Relaxed crystal structures

Cs4Zn3F10 (Cmce), relaxed in r2SCAN:
{"group": "Cmce", "cell": {"a": 6.198, "b": 14.525, "c": 13.797}, "sites": [["Cs", "8f", 0, 0.0446, 0.3612], ["Cs", "8f", 0, 0.2442, 0.1089], ["Zn", "4a", 0, 0, 0], ["Zn", "8f", 0, 0.1208, 0.8444], ["F", "8e", 0.25, 0.3873, 0.25], ["F", "8f", 0, 0.0248, 0.145], ["F", "8f", 0, 0.2467, 0.3521], ["F", "16g", 0.2144, 0.0995, 0.9626]]}

Cs3ZnCl5 (I4/mcm), relaxed in r2SCAN:
{"group": "I4/mcm", "cell": {"a": 9.262, "c": 14.537}, "sites": [["Cs", "4a", 0, 0, 0.25], ["Cs", "8h", 0.664, 0.164, 0], ["Zn", "4b", 0, 0.5, 0.25], ["Cl", "4c", 0, 0, 0], ["Cl", "16l", 0.1394, 0.6394, 0.1579]]}

Cs3ZnF5 (I4/mcm), relaxed in r2SCAN:
{"group": "I4/mcm", "cell": {"a": 7.974, "c": 12.596}, "sites": [["Cs", "4a", 0, 0, 0.25], ["Cs", "8h", 0.676, 0.176, 0], ["Zn", "4b", 0, 0.5, 0.25], ["F", "4c", 0, 0, 0], ["F", "16l", 0.1343, 0.6343, 0.1595]]}

Cs3ZnBr5 (I4/mcm), relaxed in r2SCAN:
{"group": "I4/mcm", "cell": {"a": 9.685, "c": 15.218}, "sites": [["Cs", "4a", 0, 0, 0.25], ["Cs", "8h", 0.661, 0.161, 0], ["Zn", "4b", 0, 0.5, 0.25], ["Br", "4c", 0, 0, 0], ["Br", "16l", 0.1418, 0.6418, 0.1564]]}

Li2ZnF4 (R-3), relaxed in r2SCAN:
{"group": "R-3", "cell": {"a": 14.058, "c": 9.443}, "sites": [["Li", "18f", 0.0312, 0.2216, 0.0849], ["Li", "18f", 0.0255, 0.2117, 0.4138], ["Zn", "18f", 0.2216, 0.1907, 0.2488], ["F", "18f", 0.0907, 0.2022, 0.2478], ["F", "18f", 0.3349, 0.3397, 0.2494], ["F", "18f", 0.2132, 0.1173, 0.4205], ["F", "18f", 0.2244, 0.1176, 0.0795]]}

Li2ZnF4 (Cmmm), relaxed in r2SCAN:
{"group": "Cmmm", "cell": {"a": 5.729, "b": 8.438, "c": 2.993}, "sites": [["Zn", "2a", 0, 0, 0], ["Li", "4f", 0.25, 0.25, 0.5], ["F", "4h", 0.234, 0, 0.5], ["F", "4i", 0, 0.2371, 0]]}
